Relaxed crystal structures

Ag2CuSbS4 (I-42m), relaxed in r2SCAN+rVV10:
{"group": "I-42m", "cell": {"a": 5.412, "c": 12.02}, "sites": [["Ag", "4d", 0, 0.5, 0.25], ["Cu", "2a", 0, 0, 0], ["Sb", "2b", 0, 0, 0.5], ["S", "8i", 0.2413, 0.2413, 0.1129]]}

Ag2CuSbS4 (I-42m), relaxed in r2SCANh:
{"group": "I-42m", "cell": {"a": 5.448, "c": 12.06}, "sites": [["Ag", "4d", 0, 0.5, 0.25], ["Cu", "2a", 0, 0, 0], ["Sb", "2b", 0, 0, 0.5], ["S", "8i", 0.2453, 0.2453, 0.1118]]}

Ag2CuAsSe4 (I-42m), relaxed in r2SCAN+rVV10:
{"group": "I-42m", "cell": {"a": 5.567, "c": 12.355}, "sites": [["Ag", "4d", 0, 0.5, 0.25], ["Cu", "2a", 0, 0, 0], ["As", "2b", 0, 0, 0.5], ["Se", "8i", 0.2499, 0.2499, 0.1118]]}

Ag2BiCuSe4 (I-42m), relaxed in r2SCAN+rVV10:
{"group": "I-42m", "cell": {"a": 5.844, "c": 12.204}, "sites": [["Ag", "4d", 0, 0.5, 0.25], ["Cu", "2a", 0, 0, 0], ["Bi", "2b", 0, 0, 0.5], ["Se", "8i", 0.2223, 0.2223, 0.1227]]}

Ag2CuGeSe4 (I-42m), relaxed in r2SCAN+rVV10:
{"group": "I-42m", "cell": {"a": 5.504, "c": 12.417}, "sites": [["Ag", "4d", 0, 0.5, 0.25], ["Cu", "2a", 0, 0, 0], ["Ge", "2b", 0, 0, 0.5], ["Se", "8i", 0.249, 0.249, 0.1115]]}

Ag2CuSnS4 (I-42m), relaxed in r2SCAN+rVV10:
{"group": "I-42m", "cell": {"a": 5.387, "c": 11.985}, "sites": [["Ag", "4d", 0, 0.5, 0.25], ["Cu", "2a", 0, 0, 0], ["Sn", "2b", 0, 0, 0.5], ["S", "8i", 0.2369, 0.2369, 0.1148]]}
